Relaxed structures from a DFT study of O3 adsorbed on fluorinated β-Ga2O3(010), with 2.9 terminal F and 8.7 bridging F per nm²

They can include metastable forms and reference structures, such as a clean host or a free molecule. Learned potentials proposed many of the starting structures, and made any amorphous part.

A slab (F32Ga48O59), relaxed in r2SCAN+rVV10 with the first 48 atoms held:
139
Lattice="11.595 0 0 -2.9132 11.8541 0 0 0 27" pbc="T T F"
F 0.421 1.846 5.002
F 6.207 1.847 5.006
F 2.45 10.017 5.001
F 8.243 10.016 5
F 1.438 5.93 5.186
F 7.235 5.929 5.186
F 4.337 5.929 5.371
F 10.134 5.93 5.371
Ga 0.072 5.023 6.224
Ga 5.868 5.022 6.224
Ga 2.802 6.839 6.224
Ga 8.6 6.838 6.224
F 1.545 0.019 6.572
F 7.342 0.02 6.572
Ga 1.179 1.976 6.566
Ga 6.975 1.976 6.567
O 1.456 3.825 6.609
F 4.438 3.794 6.647
O 7.253 3.825 6.608
F 10.237 3.793 6.646
O 1.418 8.035 6.608
O 7.216 8.034 6.609
F -1.565 8.067 6.646
F 4.232 8.066 6.645
Ga 1.692 9.885 6.566
Ga 7.489 9.884 6.566
F 1.327 11.842 6.574
F 7.125 11.844 6.573
O 0.003 5.939 7.832
O 2.871 5.923 7.832
O 5.801 5.938 7.832
O 8.669 5.922 7.832
O 2.711 2.022 7.922
O 8.508 2.022 7.923
Ga 2.882 4.02 7.894
Ga 8.68 4.019 7.893
Ga -0.009 7.841 7.893
Ga 5.79 7.84 7.894
O 0.161 9.838 7.921
O 5.959 9.839 7.92
Ga 4.268 1.071 8.055
Ga 10.066 1.071 8.054
O 0.104 1.823 8.086
O 5.9 1.823 8.087
O 2.77 10.037 8.085
O 8.567 10.038 8.085
Ga -1.396 10.79 8.053
Ga 4.402 10.79 8.053
Ga 5.766 4.847 9.32
Ga -0.037 4.85 9.322
Ga 2.908 7.014 9.319
Ga 8.705 7.011 9.321
O 4.159 3.97 9.374
O 9.955 3.966 9.374
O -1.285 7.892 9.373
O 4.513 7.892 9.372
O 7.334 3.841 9.471
O 1.538 3.852 9.468
O 1.337 8.017 9.471
O 7.132 8.014 9.47
O 4.262 0.062 9.587
O 10.064 0.059 9.586
Ga 7.142 1.847 9.565
Ga 1.343 1.86 9.559
Ga 1.538 10.006 9.565
Ga 7.329 10.004 9.563
O -1.393 11.801 9.586
O 4.406 11.787 9.604
Ga 2.984 4.082 10.889
Ga 8.78 4.066 10.893
O 0.066 5.877 10.86
O 5.862 5.87 10.86
O 2.808 5.995 10.862
O 8.609 5.983 10.857
Ga -0.113 7.789 10.89
Ga 5.685 7.785 10.888
O 2.791 2.091 10.981
O 8.588 2.072 10.987
O 0.082 9.777 10.981
O 5.88 9.778 10.995
Ga 4.361 1.085 11.127
Ga 10.164 1.081 11.126
O 5.979 1.939 11.088
O 0.17 1.97 11.075
O 2.703 9.909 11.089
O 8.502 9.895 11.08
Ga -1.49 10.78 11.128
Ga 4.31 10.787 11.172
O 4.22 4.122 12.366
O 10.024 4.116 12.364
Ga 5.863 4.847 12.386
Ga 0.059 4.868 12.393
Ga 2.814 7.006 12.394
Ga 8.618 6.988 12.391
O -1.349 7.747 12.371
O 4.449 7.75 12.369
O 1.617 3.92 12.525
O 7.422 3.907 12.521
O 7.063 7.939 12.52
O 1.257 7.955 12.532
O 1.452 0.018 12.615
O 4.303 0.008 12.619
Ga 1.447 1.92 12.552
Ga 7.243 1.891 12.582
Ga 7.228 9.945 12.563
Ga 1.422 9.962 12.561
O 7.217 11.848 12.616
O 4.34 11.836 12.704
O 2.858 2.126 13.849
O 8.678 2.116 13.839
F -0.103 2.155 13.805
F 5.68 2.173 13.781
F 2.956 9.728 13.817
F 8.785 9.714 13.811
O -0.005 9.76 13.841
Ga 3.141 3.972 13.881
Ga 8.946 3.96 13.88
F 0.087 5.943 13.877
F 2.778 5.929 13.88
F 5.911 5.93 13.867
F 8.592 5.921 13.883
Ga -0.264 7.908 13.881
Ga 5.553 7.883 13.868
O 5.828 9.726 13.866
Ga 4.234 0.933 14.225
Ga 10.072 0.925 14.215
Ga -1.391 10.957 14.223
Ga 4.427 10.905 14.334
F 0.006 0.01 15.074
F 5.663 0.071 15.106
F 2.844 0.016 15.27
F 8.771 0.033 15.272
F 4.769 7.661 15.425
F 3.876 4.11 15.458
F 9.686 4.097 15.455
F -0.921 7.771 15.492
O 4.333 10.112 16.253
O 3.193 9.527 16.517
O 3.153 8.888 17.552

A slab (F32Ga48O59), relaxed in r2SCAN+rVV10 with the first 48 atoms held:
139
Lattice="11.595 0 0 -2.9132 11.8541 0 0 0 27" pbc="T T F"
F 0.421 1.846 5.002
F 6.207 1.847 5.006
F 2.45 10.017 5.001
F 8.243 10.016 5
F 1.438 5.93 5.186
F 7.235 5.929 5.186
F 4.337 5.929 5.371
F 10.134 5.93 5.371
Ga 0.072 5.023 6.224
Ga 5.868 5.022 6.224
Ga 2.802 6.839 6.224
Ga 8.6 6.838 6.224
F 1.545 0.019 6.572
F 7.342 0.02 6.572
Ga 1.179 1.976 6.566
Ga 6.975 1.976 6.567
O 1.456 3.825 6.609
F 4.438 3.794 6.647
O 7.253 3.825 6.608
F 10.237 3.793 6.646
O 1.418 8.035 6.608
O 7.216 8.034 6.609
F -1.565 8.067 6.646
F 4.232 8.066 6.645
Ga 1.692 9.885 6.566
Ga 7.489 9.884 6.566
F 1.327 11.842 6.574
F 7.125 11.844 6.573
O 0.003 5.939 7.832
O 2.871 5.923 7.832
O 5.801 5.938 7.832
O 8.669 5.922 7.832
O 2.711 2.022 7.922
O 8.508 2.022 7.923
Ga 2.882 4.02 7.894
Ga 8.68 4.019 7.893
Ga -0.009 7.841 7.893
Ga 5.79 7.84 7.894
O 0.161 9.838 7.921
O 5.959 9.839 7.92
Ga 4.268 1.071 8.055
Ga 10.066 1.071 8.054
O 0.104 1.823 8.086
O 5.9 1.823 8.087
O 2.77 10.037 8.085
O 8.567 10.038 8.085
Ga -1.396 10.79 8.053
Ga 4.402 10.79 8.053
Ga 5.765 4.846 9.318
Ga -0.038 4.851 9.322
Ga 2.907 7.014 9.319
Ga 8.705 7.011 9.321
O 4.158 3.97 9.374
O 9.955 3.966 9.374
O -1.285 7.891 9.373
O 4.513 7.893 9.375
O 7.334 3.841 9.47
O 1.538 3.854 9.468
O 1.337 8.017 9.47
O 7.132 8.013 9.471
O 4.261 0.061 9.587
O 10.064 0.058 9.585
Ga 7.142 1.847 9.565
Ga 1.343 1.859 9.558
Ga 1.538 10.006 9.565
Ga 7.329 10.002 9.563
O -1.393 11.801 9.587
O 4.406 11.787 9.604
Ga 2.981 4.084 10.887
Ga 8.78 4.064 10.893
O 0.066 5.877 10.861
O 5.861 5.87 10.858
O 2.811 5.999 10.865
O 8.608 5.981 10.856
Ga -0.111 7.79 10.89
Ga 5.682 7.784 10.89
O 2.789 2.091 10.98
O 8.588 2.072 10.986
O 0.082 9.778 10.982
O 5.88 9.775 10.996
Ga 4.359 1.085 11.127
Ga 10.165 1.082 11.123
O 5.978 1.939 11.086
O 0.17 1.972 11.075
O 2.704 9.905 11.09
O 8.5 9.897 11.081
Ga -1.49 10.78 11.128
Ga 4.31 10.787 11.172
O 4.216 4.118 12.36
O 10.025 4.118 12.367
Ga 5.861 4.836 12.377
Ga 0.059 4.873 12.397
Ga 2.816 7.011 12.397
Ga 8.621 6.983 12.39
O -1.349 7.746 12.367
O 4.457 7.746 12.387
O 1.616 3.924 12.527
O 7.424 3.903 12.514
O 7.069 7.939 12.522
O 1.256 7.954 12.531
O 1.451 0.019 12.615
O 4.302 0.007 12.617
Ga 1.447 1.921 12.551
Ga 7.241 1.889 12.581
Ga 1.422 9.961 12.565
Ga 7.224 9.951 12.562
O 7.216 11.853 12.615
O 4.341 11.835 12.701
O 2.858 2.127 13.846
O 8.674 2.114 13.843
F -0.104 2.157 13.806
F 5.675 2.184 13.77
F 2.951 9.724 13.818
F 8.779 9.72 13.811
O -0.008 9.758 13.841
Ga 3.141 3.973 13.879
Ga 8.943 3.958 13.88
F 0.091 5.949 13.882
F 2.791 5.935 13.884
F 5.901 5.91 13.857
F 8.584 5.916 13.882
Ga -0.272 7.911 13.883
Ga 5.587 7.874 13.867
O 5.823 9.731 13.865
Ga 4.234 0.935 14.222
Ga 10.072 0.927 14.214
Ga -1.39 10.958 14.223
Ga 4.417 10.9 14.331
F 0.006 0.012 15.077
F 5.681 0.089 15.085
F 2.847 0.019 15.264
F 8.784 0.028 15.281
F 3.872 4.108 15.459
F 9.684 4.094 15.455
F 5.013 7.664 15.514
F -1.004 7.772 15.462
O 4.055 10.161 16.252
O 5.162 9.759 16.828
O 5.041 9.304 17.948

A slab (F32Ga48O59), relaxed in r2SCAN+rVV10 with the first 48 atoms held:
139
Lattice="11.595 0 0 -2.9132 11.8541 0 0 0 27" pbc="T T F"
F 0.421 1.846 5.002
F 6.207 1.847 5.006
F 2.45 10.017 5.001
F 8.243 10.016 5
F 1.438 5.93 5.186
F 7.235 5.929 5.186
F 4.337 5.929 5.371
F 10.134 5.93 5.371
Ga 0.072 5.023 6.224
Ga 5.868 5.022 6.224
Ga 2.802 6.839 6.224
Ga 8.6 6.838 6.224
F 1.545 0.019 6.572
F 7.342 0.02 6.572
Ga 1.179 1.976 6.566
Ga 6.975 1.976 6.567
O 1.456 3.825 6.609
F 4.438 3.794 6.647
O 7.253 3.825 6.608
F 10.237 3.793 6.646
O 1.418 8.035 6.608
O 7.216 8.034 6.609
F -1.565 8.067 6.646
F 4.232 8.066 6.645
Ga 1.692 9.885 6.566
Ga 7.489 9.884 6.566
F 1.327 11.842 6.574
F 7.125 11.844 6.573
O 0.003 5.939 7.832
O 2.871 5.923 7.832
O 5.801 5.938 7.832
O 8.669 5.922 7.832
O 2.711 2.022 7.922
O 8.508 2.022 7.923
Ga 2.882 4.02 7.894
Ga 8.68 4.019 7.893
Ga -0.009 7.841 7.893
Ga 5.79 7.84 7.894
O 0.161 9.838 7.921
O 5.959 9.839 7.92
Ga 4.268 1.071 8.055
Ga 10.066 1.071 8.054
O 0.104 1.823 8.086
O 5.9 1.823 8.087
O 2.77 10.037 8.085
O 8.567 10.038 8.085
Ga -1.396 10.79 8.053
Ga 4.402 10.79 8.053
Ga -0.043 4.847 9.321
Ga 5.766 4.845 9.32
Ga 2.903 7.014 9.316
Ga 8.708 7.014 9.315
O 4.157 3.971 9.377
O 9.954 3.955 9.375
O -1.283 7.89 9.373
O 4.511 7.89 9.369
O 7.329 3.833 9.475
O 1.538 3.856 9.468
O 1.336 8.016 9.465
O 7.132 8.013 9.463
O 4.257 0.067 9.588
O 10.065 0.064 9.586
Ga 7.139 1.836 9.574
Ga 1.341 1.863 9.562
Ga 1.54 10.011 9.564
Ga 7.325 10.009 9.557
O -1.394 11.808 9.584
O 4.407 11.778 9.617
O 8.605 5.964 10.835
Ga 2.977 4.088 10.887
Ga 8.774 4.051 10.893
O 0.065 5.871 10.858
O 5.856 5.867 10.866
O 2.815 6.004 10.865
Ga -0.103 7.789 10.887
Ga 5.689 7.785 10.868
O 2.784 2.1 10.99
O 8.582 2.072 11
O 0.08 9.78 10.973
O 5.88 9.775 10.993
Ga 4.352 1.086 11.132
Ga 10.165 1.091 11.124
O 5.984 1.918 11.105
O 0.167 1.985 11.079
O 2.702 9.906 11.078
O 8.508 9.901 11.064
Ga -1.484 10.788 11.125
Ga 4.306 10.79 11.209
O 4.206 4.126 12.369
O 10.005 4.148 12.381
Ga 5.849 4.838 12.387
Ga 0.05 4.88 12.402
Ga 2.811 7.035 12.386
Ga 8.64 6.953 12.368
O -1.349 7.736 12.355
O 4.468 7.742 12.386
O 1.607 3.93 12.542
O 7.402 3.908 12.538
O 1.236 7.946 12.507
O 7.09 7.916 12.462
Ga 7.245 9.964 12.537
O 1.442 0.021 12.614
O 4.277 0.012 12.617
O 10.131 0.002 12.607
Ga 1.439 1.922 12.566
Ga 7.227 1.852 12.619
Ga 1.418 9.966 12.56
O 4.338 11.796 12.77
F 2.915 9.684 13.739
O 8.672 2.115 13.844
F -0.119 2.15 13.811
F 5.664 2.182 13.781
Ga 5.676 7.893 13.788
O 5.859 9.708 13.843
F 8.775 9.702 13.787
O -0.021 9.755 13.831
O 2.851 2.136 13.871
Ga 3.125 3.977 13.881
Ga 8.917 3.956 13.887
F 5.799 5.944 13.903
F 8.516 5.931 13.882
F 0.087 5.954 13.891
F 2.788 5.966 13.881
Ga -0.286 7.915 13.878
Ga 4.217 0.918 14.239
Ga 10.055 0.906 14.223
Ga -1.404 10.951 14.223
Ga 4.392 10.837 14.444
F 5.611 0.074 15.112
F -2.907 11.846 15.068
F 2.807 0.015 15.267
F 8.812 0.015 15.281
F 3.885 4.207 15.442
F -1.064 7.768 15.435
F 9.608 4.144 15.477
O 4.415 7.586 15.644
O 6.543 7.631 15.745
F 4.228 9.912 15.973
O 5.434 7.485 16.373
